Relaxed structures from a DFT study of these cases:
- W on In's site with added H near the interface of amorphous HfO2 on amorphous In3GaZn2O8
- W on In's site near the interface of amorphous HfO2 on amorphous In3GaZn2O8

They can include metastable forms and reference structures, such as a clean host or a free molecule. Learned potentials proposed many of the starting structures, and made any amorphous part.

A periodic cell (Ga10HHf40In29O160WZn20, charge +2), relaxed in r2SCAN:
261
Lattice="11 0 0 0 11 0 0 0 26.6804" pbc="T T T"
O 4.336 5.731 0.339
In 1.72 9.251 0.266
O 5.054 0.017 0.523
Ga 0.844 4.083 0.743
O 3.466 8.253 0.733
In 9.631 1.839 0.943
O 10.518 5.395 0.919
Zn 5.023 1.887 1.06
O 0.398 7.79 1.137
O 6.99 5.304 1.422
Zn 6.903 7.394 1.416
O 7.419 9.633 1.466
O 8.853 7.333 1.593
In 9.605 9.387 1.789
O 0.555 2.624 1.909
In 4.85 9.5 1.949
O 0.688 10.219 1.907
In 1.858 0.964 1.984
O 1.93 5.03 2.025
In 3.648 6.499 2.117
Zn 7.204 0.44 2.161
In 8.868 5.264 2.324
O 3.537 2.183 2.391
Zn 5.887 4.119 2.415
Ga 0.722 6.451 2.405
O 9.218 0.41 2.461
O 6.378 2.273 2.498
O 9.112 3.204 2.773
O 5.385 7.606 2.763
O 3.124 10.421 2.933
Zn 3.006 3.791 3.331
O 2.105 7.329 3.308
O 4.582 5.009 3.473
O 5.798 10.719 3.496
O 10.513 5.887 3.676
In 1.532 9.248 3.683
Zn 4.276 0.89 3.756
Zn 7.7 2.411 3.939
O 10.253 9.095 3.896
In 10.96 3.452 3.957
O 0.674 1.331 4.214
O 7.896 5.641 4.233
In 9.954 0.155 4.475
In 5.783 6.559 4.633
In 9.241 7.379 4.673
O 8.016 0.695 4.938
O 1.848 3.858 4.881
O 7.277 8.076 4.948
In 6.648 9.956 5.258
O 3.519 1.447 5.399
O 7.044 3.094 5.665
O 9.804 3.71 5.666
O 3.854 6.892 5.659
O 1.851 9.272 5.741
Ga 8.087 4.642 5.824
In 1.545 1.404 6.139
In 2.615 5.268 6.221
O 6.283 5.444 6.328
O 4.731 9.765 6.281
Ga 3.381 8.478 6.433
O 10.705 0.134 6.482
O 9.93 7.966 6.555
Ga 4.259 0.489 6.779
In 7.618 1.459 6.928
Zn 5.453 3.638 6.924
Zn 0.307 9.264 6.918
O 7.399 10.396 7.172
O 5.542 1.635 7.403
O 8.772 5.382 7.453
O 1.024 5.561 7.497
O 3.771 4.302 7.62
In 10.536 4.038 7.684
O 2.739 0.445 7.809
O 0.838 2.341 7.919
Ga 9.211 7.102 7.96
O 9.037 2.381 8.091
Zn 6.542 6.028 8.094
O 2.974 8.113 8.228
In 10.33 0.661 8.501
O 7.575 7.574 8.761
O 0.5 9.8 8.842
O 6.278 4.172 8.905
Zn 1.535 6.8 8.881
In 7.014 9.681 9.034
H 4.51 7.218 9.204
Zn 2.152 2.002 9.312
O 10.515 7.114 9.322
In 2.695 9.924 9.296
Zn 5.379 1.359 9.376
O 5.178 6.574 9.522
O 9.015 10.121 9.617
O 4.957 10.401 9.627
O 7.236 1.249 9.726
In 4.264 4.568 9.667
In 7.966 3.373 9.775
O 9.979 4.312 9.817
O 3.965 2.502 9.894
Ga 10.373 8.9 10.191
O 10.412 1.259 10.475
O 2.644 5.981 10.512
O 1.556 8.235 10.616
O 2.358 0.413 10.709
Ga 9.734 5.956 10.796
In 6.819 7.075 11.005
O 6.731 9.133 11.149
In 8.529 0.594 11.225
O 1.606 2.938 11.16
O 7.898 5.317 11.181
O 9.083 7.688 11.235
In 10.556 3.058 11.606
Ga 5.316 10.232 11.568
Zn 0.741 0.399 11.719
W 2.841 7.647 11.738
O 3.783 9.142 11.724
O 8.479 2.721 11.788
In 3.582 1.89 11.922
O 10.614 9.75 11.934
O 4.034 4.072 12.052
In 1.997 4.718 12.107
O 5.478 0.955 12.242
O 10.854 5.301 12.178
O 5.094 6.85 12.421
Zn 8.015 4.258 12.917
In 8.892 8.78 12.993
O 8.023 10.726 13.006
O 10.884 1.464 13.147
Ga 4.889 5.181 13.241
O 2.596 6.515 13.257
In 0.975 8.97 13.45
O 2.642 0.99 13.59
O 5.263 9.894 13.691
O 6.347 4.218 13.761
O 7.584 7.509 13.912
O 10.486 7.582 13.93
Zn 5.76 8.022 13.94
O 1.226 4 13.962
Hf 6.408 0.457 14.27
O 9.284 4.458 14.381
Hf 10.921 5.678 14.377
Zn 3.479 10.405 14.442
Hf 1.242 2.151 14.622
Zn 9.887 0.571 14.721
O 2.459 8.694 14.938
O 4.29 5.27 15.022
O 5.202 1.944 15.074
O 0.393 10.322 15.11
O 8.136 0.355 15.403
Zn 8.205 6.722 15.536
Hf 3.215 6.95 15.591
O 10.542 2.238 15.7
Hf 5.832 3.897 15.745
O 4.989 7.952 15.708
O 1.428 5.988 15.814
O 2.475 2.44 16.201
O 9.932 5.913 16.231
O 5.857 10.782 16.191
O 7.519 2.76 16.291
O 3.04 10.818 16.324
Hf 9.305 3.768 16.411
O 6.916 5.456 16.385
Hf 1.427 9.604 16.766
Hf 4.368 1.234 16.868
O 7.693 7.961 17.014
Hf 5.864 8.94 17.24
Hf 7.82 0.883 17.323
O 4.701 3.396 17.34
O 2.58 7.828 17.415
O 10.84 8.222 17.427
O 0.138 4.084 17.559
O 9.537 10.663 17.643
Hf 0.564 6.312 17.675
Hf 2.028 3.29 17.926
O 9.251 2.063 18.224
O 8.637 4.601 18.162
O 5.977 1.276 18.322
Hf 9.074 8.793 18.344
Hf 7.1 5.995 18.354
O 5.358 7.39 18.447
O 4.522 9.905 18.532
O 7.266 10.032 18.526
O 1.303 10.641 18.488
O 3.378 1.876 18.676
O 2.162 5.175 18.681
O 0.897 2.113 19.115
Hf 10.497 0.542 19.246
Hf 10.037 3.657 19.444
O 6.005 4.807 19.358
Hf 3.646 8.149 19.433
Hf 5.265 2.994 19.461
O 10.671 5.844 19.51
O 8.369 7.175 19.48
O 1.516 7.718 19.813
O 10.024 9.485 20.006
Hf 2.518 0.667 20.107
Hf 5.921 10.712 20.055
O 6.844 2.42 20.519
O 3.651 6.524 20.633
O 4.53 1.034 20.733
O 9.826 1.932 20.699
O 8.698 4.497 20.709
Hf 1.539 5.775 20.653
O 2.741 9.713 20.761
O 5.102 9.038 20.93
O 0.649 0.178 21.013
O 0.49 3.978 21.027
O 4.297 3.68 21.142
Hf 9.294 6.335 21.164
Hf 0.717 9.069 21.22
O 7.357 10.661 21.39
O 2.305 1.922 21.719
O 0.102 6.958 21.893
Hf 7.5 3.474 22.011
Hf 0.32 2.135 22.09
O 8.031 7.606 22.092
Hf 4.409 5.485 22.227
O 6.419 5.193 22.393
O 2.269 5.637 22.537
Hf 3.915 9.139 22.62
Hf 4.157 2.148 22.663
Hf 8.216 9.519 22.673
O 1.972 8.557 22.839
O 10.228 9.387 22.808
O 4.203 0.037 23.126
O 8.858 5.349 23.077
O 6.197 2.354 23.262
O 8.91 2.598 23.279
O 4.803 7.359 23.278
O 4.037 4.046 23.625
O 0.61 0.666 23.728
O 0.45 3.247 23.811
Hf 7.258 6.58 23.809
Hf 1.353 6.857 23.836
O 7.271 8.639 24.265
O 8.617 10.909 24.267
Hf 9.737 4.192 24.543
O 3.219 1.838 24.569
Hf 7.526 1.696 24.689
Hf 10.515 10.243 24.699
O 6.136 0.18 24.932
O 10.932 5.899 24.909
O 3.749 9.195 24.866
O 5.755 5.786 25.004
O 2.804 6.288 25.057
O 0.588 8.491 25.248
Hf 4.128 0.118 25.271
Hf 1.181 1.89 25.272
O 8.06 3.498 25.498
O 8.406 6.261 25.495
Hf 3.865 4.305 25.597
Hf 4.482 7.37 25.598
Hf 7.287 9.87 26.066
O 10.841 0.567 26.205
O 10.61 3.126 26.193
O 9.294 9.139 26.218
O 5.311 3.144 26.338
O 2.179 3.502 26.295
Zn 6.775 4.681 26.297
Hf 10.035 7.107 26.354
O 2.379 0.306 26.511
O 6.033 8.287 26.556
O 7.918 0.956 26.665

A periodic cell (Ga10HHf40In29O160WZn20, charge +2), relaxed in r2SCAN:
261
Lattice="11 0 0 0 11 0 0 0 26.6804" pbc="T T T"
O 4.339 5.744 0.329
In 1.72 9.256 0.257
O 5.067 0.026 0.498
Ga 0.829 4.094 0.742
O 3.466 8.261 0.716
In 9.623 1.846 0.938
O 10.498 5.398 0.896
Zn 5.016 1.896 1.063
O 0.411 7.779 1.123
O 6.987 5.323 1.401
Zn 6.896 7.401 1.413
O 7.407 9.644 1.456
O 8.85 7.343 1.568
In 9.588 9.396 1.777
O 0.563 2.622 1.9
In 4.843 9.512 1.929
O 0.668 10.222 1.874
In 1.853 0.963 1.964
O 1.93 5.056 1.985
Zn 7.195 0.455 2.139
In 3.641 6.516 2.11
In 8.865 5.263 2.303
O 9.212 0.413 2.443
O 3.54 2.169 2.394
O 6.404 2.302 2.436
Zn 5.892 4.14 2.408
Ga 0.717 6.452 2.408
O 9.121 3.205 2.736
O 5.377 7.622 2.752
O 3.107 10.419 2.897
Zn 2.998 3.801 3.275
O 2.095 7.338 3.308
O 4.576 5.015 3.454
O 5.771 10.752 3.454
In 1.502 9.258 3.645
O 10.493 5.886 3.66
Zn 4.218 0.868 3.791
Zn 7.708 2.407 3.883
O 10.228 9.079 3.877
In 10.954 3.399 3.952
O 0.657 1.285 4.226
O 7.87 5.613 4.208
In 9.925 0.126 4.472
In 5.756 6.559 4.631
In 9.218 7.362 4.647
O 1.825 3.889 4.789
O 7.99 0.701 4.876
O 7.263 8.058 4.93
In 6.625 9.946 5.185
O 3.495 1.391 5.457
O 6.992 3.069 5.606
O 9.751 3.633 5.639
O 3.816 6.875 5.622
O 1.827 9.36 5.694
Ga 8.064 4.603 5.782
In 1.518 1.207 6.162
In 2.556 5.261 6.155
O 4.712 9.714 6.19
O 6.262 5.418 6.313
Ga 3.33 8.468 6.374
O 10.643 0.042 6.5
O 9.933 7.867 6.551
Zn 5.381 3.554 6.708
Ga 4.237 0.39 6.825
In 7.606 1.436 6.866
Zn 0.294 9.18 6.886
O 7.484 10.357 7.066
O 5.537 1.57 7.381
O 0.947 5.471 7.436
O 3.753 4.195 7.466
O 8.739 5.272 7.463
In 10.524 3.91 7.656
O 2.698 0.316 7.847
O 0.808 2.213 7.929
Ga 9.28 6.957 7.948
O 8.998 2.32 8.091
Zn 6.655 5.895 8.084
O 2.746 8.078 8.096
In 10.272 0.597 8.513
Zn 1.519 6.677 8.835
O 7.602 7.436 8.779
O 6.269 4.178 8.92
In 7.09 9.541 8.865
O 0.392 9.663 8.861
O 5.031 10.239 9.079
Zn 5.396 1.26 9.345
Zn 2.136 1.853 9.316
In 2.464 9.75 9.323
O 10.528 7.023 9.37
In 4.257 4.411 9.486
O 8.97 10.072 9.626
O 7.213 1.253 9.753
In 7.958 3.323 9.795
O 10 4.207 9.813
H 4.811 9.661 9.828
O 3.974 2.37 9.879
O 5.021 6.606 10.011
O 2.696 5.692 10.211
Ga 10.26 8.825 10.179
O 10.384 1.108 10.52
O 2.381 0.277 10.73
Ga 9.773 5.848 10.805
O 1.966 8.047 10.765
In 6.996 7.065 11.021
O 6.776 9.162 10.994
O 1.621 2.833 11.133
In 8.441 0.527 11.248
O 7.961 5.234 11.201
W 3.699 7.2 11.204
O 9.118 7.631 11.31
O 4.123 9.003 11.354
In 10.564 2.935 11.591
Zn 0.766 0.302 11.783
O 8.475 2.644 11.824
In 3.6 1.824 11.912
O 10.822 9.544 11.917
In 1.988 4.658 12.026
Ga 5.55 10.073 11.966
O 4.028 4.013 12.08
O 10.878 5.208 12.179
O 5.515 0.884 12.305
O 5.277 6.827 12.529
O 2.731 6.563 12.795
In 1.26 8.267 12.823
Zn 7.992 4.178 12.935
O 7.983 10.6 13.037
O 10.868 1.396 13.15
In 9.096 8.749 13.114
Ga 4.886 5.096 13.27
O 2.662 0.95 13.566
O 6.334 4.159 13.831
O 5.282 9.822 13.813
O 1.256 3.902 13.938
O 10.668 7.448 13.871
O 7.711 7.522 13.989
Zn 5.896 7.95 14.122
Hf 6.406 0.494 14.37
O 9.2 4.487 14.418
Hf 10.942 5.511 14.38
Zn 3.372 10.353 14.399
O 2.373 8.645 14.574
Zn 9.861 0.66 14.74
Hf 1.226 2.002 14.679
O 4.265 5.352 15.01
O 5.175 1.944 15.149
O 8.139 0.471 15.42
O 0.553 10.866 15.381
Zn 8.267 6.697 15.607
Hf 3.182 7.054 15.556
O 10.492 2.384 15.665
Hf 5.783 3.931 15.821
O 1.473 5.965 15.76
O 4.96 7.997 15.774
O 2.462 2.316 16.246
O 9.981 5.918 16.234
O 5.908 10.802 16.242
O 3.147 10.653 16.324
O 7.456 2.815 16.374
Hf 9.268 3.805 16.446
O 6.875 5.502 16.419
Hf 1.36 9.746 16.792
Hf 4.326 1.189 16.913
O 7.689 7.99 17.044
O 2.534 7.857 17.33
Hf 5.867 8.974 17.3
Hf 7.805 0.936 17.371
O 4.581 3.445 17.368
O 10.828 8.276 17.395
O 0.165 4.123 17.565
Hf 0.609 6.359 17.64
O 9.517 10.714 17.674
Hf 2.06 3.322 17.918
O 9.251 2.126 18.224
O 8.648 4.679 18.183
O 5.954 1.316 18.339
Hf 7.101 6.038 18.387
Hf 9.081 8.831 18.365
O 5.356 7.439 18.5
O 1.3 10.706 18.517
O 4.525 9.965 18.562
O 7.265 10.074 18.569
O 3.367 1.874 18.702
O 2.182 5.216 18.68
O 0.903 2.175 19.132
Hf 10.491 0.606 19.269
O 5.992 4.829 19.347
Hf 10.071 3.722 19.443
Hf 5.239 3.027 19.482
O 10.695 5.907 19.485
O 8.374 7.224 19.502
Hf 3.652 8.208 19.474
O 1.541 7.776 19.797
O 10.034 9.529 20.013
Hf 5.92 10.769 20.094
Hf 2.507 0.722 20.162
O 6.834 2.448 20.516
Hf 1.552 5.822 20.641
O 3.659 6.578 20.649
O 9.817 1.993 20.699
O 8.697 4.54 20.692
O 4.523 1.086 20.764
O 2.735 9.767 20.785
O 5.094 9.084 20.945
O 0.63 0.228 21.032
O 0.477 4.042 21.039
O 4.278 3.722 21.146
Hf 9.31 6.366 21.167
Hf 0.717 9.108 21.231
O 7.359 10.701 21.417
O 2.289 1.979 21.753
O 0.118 7.004 21.877
Hf 7.52 3.502 22.003
Hf 0.295 2.186 22.116
O 8.041 7.624 22.095
Hf 4.411 5.523 22.243
O 6.423 5.212 22.384
O 2.27 5.667 22.528
Hf 3.909 9.171 22.648
Hf 4.157 2.192 22.683
Hf 8.221 9.537 22.679
O 1.972 8.588 22.846
O 10.234 9.409 22.807
O 4.186 0.075 23.13
O 8.867 5.363 23.061
O 6.204 2.387 23.25
O 8.932 2.62 23.271
O 4.806 7.388 23.28
O 4.038 4.081 23.631
O 0.596 0.702 23.725
O 0.456 3.291 23.824
Hf 7.267 6.592 23.809
Hf 1.355 6.879 23.837
O 7.279 8.651 24.263
O 8.624 10.927 24.257
O 3.222 1.876 24.579
Hf 9.729 4.227 24.558
Hf 7.53 1.708 24.676
Hf 10.515 10.264 24.704
O 6.138 0.195 24.904
O 10.938 5.922 24.903
O 3.759 9.22 24.863
O 5.761 5.804 24.994
O 2.804 6.308 25.05
O 0.588 8.512 25.24
Hf 4.129 0.148 25.272
Hf 1.176 1.911 25.275
O 8.046 3.511 25.483
O 8.423 6.25 25.474
Hf 3.851 4.318 25.605
Hf 4.487 7.383 25.595
Hf 7.279 9.889 26.06
O 10.842 0.583 26.203
O 10.598 3.133 26.188
O 9.289 9.154 26.204
O 5.295 3.15 26.328
O 2.167 3.516 26.297
Zn 6.753 4.678 26.291
Hf 10.036 7.125 26.353
O 2.377 0.319 26.497
O 6.036 8.297 26.544
O 7.916 0.964 26.642

A periodic cell (Ga10HHf40In29O160WZn20, charge +2), relaxed in r2SCAN:
261
Lattice="11 0 0 0 11 0 0 0 26.6804" pbc="T T T"
O 4.349 5.741 0.332
In 1.728 9.248 0.256
O 5.065 0.02 0.516
Ga 0.844 4.082 0.744
O 3.476 8.259 0.732
In 9.641 1.832 0.947
O 10.518 5.394 0.914
Zn 5.035 1.891 1.062
O 0.416 7.783 1.131
O 7.002 5.309 1.417
Zn 6.911 7.393 1.407
O 7.42 9.636 1.462
O 8.861 7.338 1.583
In 9.605 9.391 1.786
O 0.578 2.61 1.911
In 4.861 9.506 1.947
O 0.69 10.219 1.893
In 1.882 0.954 1.956
O 1.946 5.047 1.99
Zn 7.202 0.439 2.147
In 3.659 6.508 2.114
In 8.881 5.26 2.319
O 3.557 2.166 2.404
Zn 5.909 4.122 2.421
Ga 0.731 6.447 2.405
O 9.217 0.41 2.472
O 6.407 2.279 2.476
O 9.134 3.199 2.771
O 5.398 7.612 2.759
O 3.127 10.417 2.932
Zn 3.01 3.799 3.282
O 2.111 7.324 3.319
O 4.597 5.008 3.472
O 5.798 10.728 3.5
O 10.512 5.893 3.672
In 1.526 9.246 3.667
Zn 4.254 0.872 3.794
Zn 7.73 2.369 3.911
O 10.257 9.082 3.891
In 10.972 3.406 3.967
O 7.894 5.626 4.228
O 0.67 1.302 4.263
In 9.952 0.124 4.494
In 5.791 6.561 4.631
In 9.247 7.369 4.667
O 1.842 3.911 4.802
O 8.022 0.679 4.959
O 7.288 8.063 4.973
In 6.65 9.948 5.256
O 3.524 1.424 5.457
O 7.039 3.066 5.625
O 3.859 6.904 5.637
O 9.805 3.695 5.675
O 1.851 9.323 5.733
Ga 8.103 4.611 5.798
In 2.567 5.305 6.146
In 1.545 1.238 6.189
O 6.279 5.407 6.32
O 4.747 9.749 6.294
Ga 3.374 8.491 6.403
O 10.675 0.052 6.527
Zn 5.373 3.568 6.62
O 9.956 7.911 6.565
Ga 4.269 0.458 6.839
In 7.616 1.441 6.942
Zn 0.331 9.204 6.949
O 7.384 10.375 7.191
O 5.545 1.645 7.422
O 3.781 4.217 7.43
O 8.746 5.335 7.48
O 1.029 5.518 7.506
In 10.566 3.967 7.689
O 2.752 0.326 7.872
O 0.839 2.243 7.938
Ga 9.265 7.04 7.969
O 9.029 2.368 8.107
Zn 6.702 5.919 8.073
O 2.964 8.06 8.183
In 10.307 0.613 8.529
O 7.583 7.503 8.796
Zn 1.57 6.743 8.916
O 0.524 9.695 8.896
H 4.41 7.454 9.024
In 6.994 9.631 9.038
O 6.256 4.343 9.1
O 10.556 7.066 9.347
Zn 5.39 1.272 9.391
Zn 2.115 1.85 9.365
In 2.687 9.79 9.404
In 4.209 4.369 9.461
O 9.003 10.078 9.62
O 7.243 1.273 9.737
O 4.977 10.334 9.678
In 7.974 3.37 9.806
O 10.034 4.252 9.81
O 4.918 7.123 9.815
O 3.955 2.379 9.896
Ga 10.348 8.872 10.184
O 2.799 5.704 10.302
O 10.419 1.151 10.511
O 2.38 0.315 10.78
Ga 9.823 5.892 10.801
O 1.839 8.039 10.815
In 7.051 7.092 10.993
O 1.627 2.888 11.136
In 8.489 0.565 11.246
O 8.02 5.274 11.207
O 6.835 9.164 11.2
W 3.619 7.283 11.336
O 9.175 7.663 11.283
In 10.585 2.981 11.598
Ga 5.361 10.2 11.615
Zn 0.773 0.331 11.817
O 8.494 2.683 11.802
O 3.91 8.985 11.803
O 10.793 9.608 11.945
In 3.583 1.85 11.956
O 4.005 3.978 12.149
In 2.005 4.671 12.115
O 10.898 5.249 12.188
O 5.517 0.943 12.268
O 5.296 6.668 12.322
Zn 8.023 4.213 12.924
O 2.623 6.608 12.926
In 1.173 8.315 12.886
O 10.849 1.443 13.133
In 9.025 8.778 13.07
O 8.162 10.727 13.097
Ga 4.944 5.048 13.264
O 2.624 0.94 13.579
O 5.299 9.884 13.696
O 6.377 4.113 13.829
O 7.653 7.498 13.91
O 10.572 7.488 13.908
O 1.203 3.894 13.968
Zn 5.874 8.053 13.987
Hf 6.382 0.491 14.305
O 9.196 4.515 14.422
Hf 10.928 5.545 14.392
Zn 3.423 10.341 14.368
O 2.292 8.699 14.628
Zn 9.771 0.661 14.652
Hf 1.173 1.974 14.709
O 4.29 5.363 14.976
O 5.167 1.95 15.124
O 8.085 0.452 15.444
O 0.485 10.882 15.358
Hf 3.167 7.054 15.501
Zn 8.241 6.705 15.554
O 10.428 2.37 15.66
O 4.944 8.02 15.666
Hf 5.789 3.917 15.817
O 1.462 5.971 15.762
O 2.443 2.334 16.241
O 9.964 5.93 16.247
O 5.844 10.787 16.197
O 3.112 10.68 16.292
O 7.447 2.817 16.39
Hf 9.254 3.818 16.448
O 6.894 5.487 16.398
Hf 1.343 9.749 16.733
Hf 4.316 1.189 16.883
O 7.679 7.99 17
Hf 5.847 8.966 17.237
O 2.546 7.845 17.307
Hf 7.796 0.935 17.368
O 4.585 3.44 17.358
O 10.825 8.278 17.38
O 0.155 4.118 17.562
Hf 0.61 6.37 17.644
O 9.503 10.706 17.677
Hf 2.05 3.318 17.92
O 9.248 2.115 18.235
O 8.634 4.665 18.2
O 5.941 1.299 18.326
Hf 9.067 8.822 18.339
Hf 7.087 6.032 18.365
O 5.334 7.416 18.432
O 4.51 9.937 18.533
O 7.241 10.05 18.531
O 1.292 10.696 18.486
O 3.364 1.87 18.691
O 2.177 5.211 18.681
O 0.899 2.163 19.129
Hf 10.49 0.59 19.256
O 5.986 4.823 19.338
Hf 10.065 3.706 19.441
Hf 3.636 8.18 19.423
Hf 5.24 3.013 19.467
O 10.686 5.894 19.487
O 8.357 7.216 19.483
O 1.524 7.753 19.766
O 10.03 9.503 19.999
Hf 2.506 0.698 20.133
Hf 5.908 10.731 20.063
O 6.836 2.446 20.507
Hf 1.545 5.808 20.637
O 3.651 6.57 20.641
O 4.525 1.06 20.748
O 9.822 1.976 20.705
O 8.711 4.527 20.714
O 2.73 9.739 20.759
O 5.088 9.054 20.919
O 0.634 0.208 21.019
O 0.49 4.023 21.034
O 4.283 3.704 21.141
Hf 9.303 6.365 21.151
Hf 0.713 9.091 21.21
O 7.351 10.676 21.391
O 2.298 1.951 21.739
O 0.114 6.993 21.873
Hf 7.513 3.489 21.999
Hf 0.31 2.17 22.1
O 8.034 7.622 22.089
Hf 4.411 5.507 22.227
O 6.424 5.203 22.384
O 2.272 5.656 22.528
Hf 3.91 9.149 22.621
Hf 4.16 2.168 22.67
Hf 8.219 9.534 22.67
O 1.972 8.574 22.834
O 10.231 9.404 22.8
O 4.201 0.049 23.125
O 8.872 5.371 23.074
O 6.205 2.369 23.254
O 8.922 2.615 23.277
O 4.807 7.376 23.276
O 4.042 4.065 23.626
O 0.604 0.688 23.724
O 0.455 3.273 23.82
Hf 7.271 6.587 23.805
Hf 1.36 6.87 23.832
O 7.284 8.647 24.263
O 8.623 10.921 24.261
O 3.225 1.851 24.57
Hf 9.734 4.216 24.55
Hf 7.532 1.707 24.683
Hf 10.519 10.255 24.695
O 6.143 0.19 24.923
O 10.943 5.913 24.909
O 3.752 9.205 24.864
O 5.765 5.798 24.996
O 2.809 6.301 25.053
O 0.593 8.504 25.24
Hf 4.135 0.129 25.268
Hf 1.182 1.903 25.269
O 8.057 3.507 25.495
O 8.42 6.257 25.49
Hf 3.865 4.315 25.599
Hf 4.492 7.378 25.593
Hf 7.293 9.879 26.06
O 10.851 0.573 26.203
O 10.609 3.129 26.196
O 9.3 9.148 26.213
O 5.309 3.149 26.336
O 2.182 3.505 26.295
Zn 6.769 4.686 26.295
Hf 10.043 7.116 26.355
O 2.387 0.309 26.505
O 6.043 8.292 26.548
O 7.927 0.959 26.658
